Relaxed surfaces of CoTe3 (P2/m)

Miller indices refer to the conventional cell with roughly a = 14.1 Å, b = 3.8 Å, c = 5.3 Å, beta = 91.8°. A slab's termination, or an adsorbate's site, needn't be the most stable one. Unless it was free, the lattice is the bulk crystal's, which may come from another functional.

A (001) slab (6 Co and 18 Te atoms), relaxed in r2SCAN+rVV10:
24
Lattice="3.8366 0 0 0 14.3257 0 0 0 22.6901" pbc="T T F"
Te 1.918 12.862 7.087
Te 0 3.305 7.247
Te 1.918 6.395 7.367
Te 0 9.718 7.371
Te 0 0.372 8.514
Co 1.918 4.14 8.695
Co 0 7.538 8.706
Co 1.918 10.904 8.663
Te 0 5.309 9.931
Te 1.918 8.667 9.905
Te 0 11.843 10.005
Te 1.918 2.094 10.129
Te 1.918 13.516 12.561
Te 0 3.767 12.685
Te 1.918 6.943 12.785
Te 0 10.3 12.759
Co 1.918 4.705 14.028
Co 0 8.072 13.985
Co 1.918 11.47 13.995
Te 0 0.911 14.176
Te 0 5.892 15.319
Te 1.918 9.215 15.324
Te 0 12.304 15.443
Te 1.918 2.748 15.603

A (10-1) slab (18 Co and 54 Te atoms), relaxed in r2SCAN+rVV10 with the first 34 atoms held:
72
Lattice="7.6732 0 0 0 14.8941 0 0 0 30.1672" pbc="T T F"
Te 1.918 7.293 11.501
Te 5.755 7.293 11.501
Te 0 1.644 12.282
Te 3.837 1.644 12.282
Te 0 13.367 12.508
Te 3.837 13.367 12.508
Te 0 10.196 12.734
Te 3.837 10.196 12.734
Te 1.918 4.548 13.515
Te 5.755 4.548 13.515
Co 1.918 1.998 13.9
Co 5.755 1.998 13.9
Te 1.918 14.454 14.574
Te 5.755 14.454 14.574
Te 0 7.673 14.687
Te 3.837 7.673 14.687
Co 0 5.157 15.084
Co 3.837 5.157 15.084
Te 0 2.641 15.48
Te 3.837 2.641 15.48
Te 1.918 10.754 15.593
Te 5.755 10.754 15.593
Co 1.918 8.316 16.267
Co 5.755 8.316 16.267
Te 1.918 5.766 16.653
Te 5.755 5.766 16.653
Te 0 0.117 17.434
Te 3.837 0.117 17.434
Te 0 11.84 17.659
Te 3.837 11.84 17.659
Te 0 8.67 17.885
Te 3.837 8.67 17.885
Te 1.918 3.021 18.666
Te 5.755 3.021 18.666
Te 0.04 3.266 7.208
Te 3.851 2.958 7.348
Te 5.767 6.047 8.356
Te 1.931 6.209 8.353
Te 1.546 1.278 8.515
Co 5.852 3.475 8.908
Co 1.933 3.758 8.867
Te 3.844 9.199 9.527
Te 7.666 9.229 9.52
Te 6.24 1.122 9.554
Co 0.001 6.736 9.988
Co 3.845 6.695 9.996
Te 3.882 4.14 10.386
Te 0.053 4.247 10.446
Te 5.753 12.244 10.45
Te 1.923 12.265 10.442
Co 1.922 9.832 11.156
Co 5.753 9.83 11.17
Co 1.911 0.484 19.002
Co 5.755 0.482 19.008
Te 1.914 12.964 19.727
Te 5.758 12.957 19.731
Te 3.864 6.082 19.806
Te 0.07 6.191 19.836
Co 0.005 3.633 20.165
Co 3.833 3.586 20.188
Te 3.829 1.086 20.645
Te 7.671 1.119 20.637
Te 5.538 9.131 20.687
Te 2.513 9.246 21.151
Co 5.772 6.741 21.369
Co 2.029 6.771 21.43
Te 1.89 4.206 21.822
Te 5.759 4.191 21.83
Te 7.215 9.961 22.768
Te 0.034 7.208 23.004
Te 3.934 6.788 23.185
Te 3.209 9.438 23.838

A (100) slab (6 Co and 18 Te atoms), relaxed in r2SCAN+rVV10:
24
Lattice="6.6024 0 0 2.1435 6.2448 0 0 0 28.5402" pbc="T T F"
Te 8.413 6.007 7.216
Te 4.213 0.834 8.734
Te 2.157 3.714 8.734
Te 5.316 3.795 10.022
Te 0.972 0.694 10.192
Co 5.277 1.405 10.936
Co 3.042 4.535 10.936
Te 3.046 2.175 11.93
Te 7.401 5.284 11.928
Te 6.116 2.025 13.268
Te 3.9 5.127 13.268
Co 3.898 2.783 14.289
Co 8.292 5.921 14.251
Te 3.931 0.435 15.272
Te 1.687 3.577 15.272
Te 0.398 0.284 16.61
Te 4.789 3.42 16.612
Co 4.77 1.055 17.605
Co 2.546 4.169 17.605
Te 2.473 1.766 18.348
Te 6.875 4.909 18.519
Te 5.833 1.625 19.807
Te 3.431 4.99 19.807
Te 3.777 2.697 21.324
